Relaxed crystal structures

Na3Sr3AlP4 (P63mc), relaxed in r2SCAN+rVV10:
{"group": "P6_3mc", "cell": {"a": 9.349, "c": 7.362}, "sites": [["Na", "6c", 0.1336, 0.8664, 0], ["Sr", "6c", 0.4758, 0.5242, 0.3327], ["Al", "2b", "1/3", "2/3", 0.7105], ["P", "2b", "1/3", "2/3", 0.044], ["P", "6c", 0.1914, 0.8086, 0.6142]]}

Na6CaSe4 (P63mc), relaxed in r2SCAN+rVV10:
{"group": "P6_3mc", "cell": {"a": 9.645, "c": 7.302}, "sites": [["Na", "6c", 0.1434, 0.8566, 0], ["Na", "6c", 0.4649, 0.5351, 0.3408], ["Ca", "2b", "1/3", "2/3", 0.7176], ["Se", "2b", "1/3", "2/3", 0.0914], ["Se", "6c", 0.1778, 0.8222, 0.6015]]}

Na6MnSe4 (P63mc), relaxed in r2SCAN+rVV10:
{"group": "P6_3mc", "cell": {"a": 9.308, "c": 7.145}, "sites": [["Na", "6c", 0.1475, 0.8525, 0], ["Na", "6c", 0.4701, 0.5299, 0.33], ["Mn", "2b", "1/3", "2/3", 0.7101], ["Se", "2b", "1/3", "2/3", 0.0637], ["Se", "6c", 0.1849, 0.8151, 0.6014]]}
